Relaxed structures from a DFT study of BF adsorbed on Rh(211)

They can include metastable forms and reference structures, such as a clean host or a free molecule. Learned potentials proposed many of the starting structures, and made any amorphous part.

A slab (BFRh72), relaxed in rev-vdW-DF2 with the first 36 atoms held:
74
Lattice="10.4379 0 0 -2.0876 10.227 0 0 0 22.5" pbc="T T F"
Rh 9.394 0.852 6
Rh 7.307 2.557 6
Rh 5.219 4.261 6
Rh 3.131 5.966 6
Rh 1.044 7.67 6
Rh -1.044 9.375 6
Rh 3.479 0 6.778
Rh 1.392 1.704 6.778
Rh -0.696 3.409 6.778
Rh 7.654 5.114 6.778
Rh 5.567 6.818 6.778
Rh 3.479 8.523 6.778
Rh 5.915 0.852 7.556
Rh 3.827 2.557 7.556
Rh 1.74 4.261 7.556
Rh -0.348 5.966 7.556
Rh 8.002 7.67 7.556
Rh 5.915 9.375 7.556
Rh 0 0 8.334
Rh 8.35 1.704 8.334
Rh 6.263 3.409 8.334
Rh 4.175 5.114 8.334
Rh 2.088 6.818 8.334
Rh 0 8.523 8.334
Rh 2.436 0.852 9.112
Rh 0.348 2.557 9.112
Rh 8.698 4.261 9.112
Rh 6.611 5.966 9.112
Rh 4.523 7.67 9.112
Rh 2.436 9.375 9.112
Rh 6.959 0 9.89
Rh 4.871 1.704 9.89
Rh 2.783 3.409 9.89
Rh 0.696 5.114 9.89
Rh -1.392 6.818 9.89
Rh 6.959 8.523 9.89
Rh 9.385 0.837 10.644
Rh 5.205 4.249 10.644
Rh 7.295 2.542 10.656
Rh 3.119 5.951 10.656
Rh 1.029 7.653 10.655
Rh -1.056 9.36 10.656
Rh 1.372 1.681 11.393
Rh 9.717 3.379 11.4
Rh 7.63 5.083 11.4
Rh 5.548 6.793 11.393
Rh 3.459 8.495 11.398
Rh 1.368 10.202 11.398
Rh 5.905 0.841 12.167
Rh 3.831 2.554 12.179
Rh 1.74 4.255 12.178
Rh -0.352 5.961 12.175
Rh 7.996 7.67 12.178
Rh 5.911 9.378 12.179
Rh 10.423 0.003 13.032
Rh 4.181 5.099 13.032
Rh 2.087 6.818 13.038
Rh 0 8.522 13.038
Rh 8.353 1.718 13.095
Rh 6.275 3.414 13.095
Rh 2.405 0.833 13.689
Rh 0.357 2.549 13.699
Rh 8.719 4.286 13.704
Rh 6.601 5.973 13.699
Rh 4.51 7.636 13.689
Rh 2.425 9.362 13.694
Rh 4.849 1.661 14.424
Rh 2.755 3.354 14.413
Rh 0.679 5.081 14.415
Rh 9.018 6.795 14.415
Rh 6.91 8.483 14.413
Rh 4.833 10.197 14.424
B 7.001 2.182 14.761
F 7.362 2.624 15.978

A slab (BFRh72), relaxed in rev-vdW-DF2 with the first 36 atoms held:
74
Lattice="10.4379 0 0 -2.0876 10.227 0 0 0 22.5" pbc="T T F"
Rh 9.394 0.852 6
Rh 7.307 2.557 6
Rh 5.219 4.261 6
Rh 3.131 5.966 6
Rh 1.044 7.67 6
Rh -1.044 9.375 6
Rh 3.479 0 6.778
Rh 1.392 1.704 6.778
Rh -0.696 3.409 6.778
Rh 7.654 5.114 6.778
Rh 5.567 6.818 6.778
Rh 3.479 8.523 6.778
Rh 5.915 0.852 7.556
Rh 3.827 2.557 7.556
Rh 1.74 4.261 7.556
Rh -0.348 5.966 7.556
Rh 8.002 7.67 7.556
Rh 5.915 9.375 7.556
Rh 0 0 8.334
Rh 8.35 1.704 8.334
Rh 6.263 3.409 8.334
Rh 4.175 5.114 8.334
Rh 2.088 6.818 8.334
Rh 0 8.523 8.334
Rh 2.436 0.852 9.112
Rh 0.348 2.557 9.112
Rh 8.698 4.261 9.112
Rh 6.611 5.966 9.112
Rh 4.523 7.67 9.112
Rh 2.436 9.375 9.112
Rh 6.959 0 9.89
Rh 4.871 1.704 9.89
Rh 2.783 3.409 9.89
Rh 0.696 5.114 9.89
Rh -1.392 6.818 9.89
Rh 6.959 8.523 9.89
Rh 7.302 2.551 10.643
Rh 3.124 5.948 10.645
Rh -1.06 9.364 10.644
Rh 9.383 0.838 10.655
Rh 5.207 4.247 10.655
Rh 1.032 7.656 10.664
Rh 1.374 1.676 11.394
Rh 9.725 3.385 11.394
Rh 7.634 5.092 11.394
Rh 5.543 6.795 11.394
Rh 3.454 8.498 11.405
Rh 1.373 10.197 11.405
Rh 5.927 0.867 12.159
Rh 3.826 2.553 12.176
Rh 1.737 4.269 12.178
Rh -0.359 5.952 12.179
Rh 8.011 7.669 12.178
Rh 5.911 9.372 12.176
Rh 8.348 1.699 13.036
Rh 6.258 3.405 13.036
Rh 4.172 5.118 13.033
Rh -2.083 10.225 13.033
Rh 2.09 6.798 13.118
Rh -0.02 8.521 13.118
Rh 2.42 0.866 13.704
Rh 0.337 2.542 13.691
Rh 8.676 4.234 13.69
Rh 6.599 5.952 13.691
Rh 4.54 7.658 13.704
Rh 2.435 9.374 13.748
Rh 4.837 1.665 14.409
Rh 2.745 3.37 14.412
Rh 0.636 5.036 14.425
Rh 8.983 6.744 14.426
Rh 6.928 8.477 14.412
Rh 4.839 10.185 14.409
B 1.207 7.871 14.706
F 1.139 7.784 16.032

A slab (BFRh72), relaxed in rev-vdW-DF2 with the first 36 atoms held:
74
Lattice="10.4379 0 0 -2.0876 10.227 0 0 0 22.5" pbc="T T F"
Rh 9.394 0.852 6
Rh 7.307 2.557 6
Rh 5.219 4.261 6
Rh 3.131 5.966 6
Rh 1.044 7.67 6
Rh -1.044 9.375 6
Rh 3.479 0 6.778
Rh 1.392 1.704 6.778
Rh -0.696 3.409 6.778
Rh 7.654 5.114 6.778
Rh 5.567 6.818 6.778
Rh 3.479 8.523 6.778
Rh 5.915 0.852 7.556
Rh 3.827 2.557 7.556
Rh 1.74 4.261 7.556
Rh -0.348 5.966 7.556
Rh 8.002 7.67 7.556
Rh 5.915 9.375 7.556
Rh 0 0 8.334
Rh 8.35 1.704 8.334
Rh 6.263 3.409 8.334
Rh 4.175 5.114 8.334
Rh 2.088 6.818 8.334
Rh 0 8.523 8.334
Rh 2.436 0.852 9.112
Rh 0.348 2.557 9.112
Rh 8.698 4.261 9.112
Rh 6.611 5.966 9.112
Rh 4.523 7.67 9.112
Rh 2.436 9.375 9.112
Rh 6.959 0 9.89
Rh 4.871 1.704 9.89
Rh 2.783 3.409 9.89
Rh 0.696 5.114 9.89
Rh -1.392 6.818 9.89
Rh 6.959 8.523 9.89
Rh 9.387 0.84 10.656
Rh 7.296 2.547 10.656
Rh 5.207 4.247 10.657
Rh 3.125 5.958 10.651
Rh 1.038 7.662 10.651
Rh -1.055 9.36 10.657
Rh 1.366 1.68 11.394
Rh 9.724 3.386 11.409
Rh 7.635 5.083 11.394
Rh 5.549 6.792 11.395
Rh 3.461 8.501 11.392
Rh 1.369 10.204 11.395
Rh 5.915 0.849 12.181
Rh 3.822 2.553 12.174
Rh 1.734 4.269 12.173
Rh -0.339 5.962 12.173
Rh 8 7.664 12.174
Rh 5.912 9.374 12.181
Rh 6.242 3.413 13.03
Rh 4.171 5.114 13.04
Rh 2.085 6.815 13.045
Rh 0.001 8.518 13.04
Rh -2.079 10.207 13.03
Rh 8.327 1.675 13.077
Rh 2.426 0.842 13.696
Rh 6.603 5.954 13.696
Rh 4.511 7.655 13.692
Rh 2.423 9.36 13.692
Rh 0.375 2.539 13.763
Rh 8.675 4.285 13.763
Rh 4.833 1.657 14.414
Rh 2.762 3.369 14.414
Rh 0.689 5.105 14.425
Rh 9.012 6.789 14.414
Rh 6.92 8.475 14.414
Rh 4.814 10.157 14.432
B 9.01 2.513 14.861
F 8.804 2.26 16.143
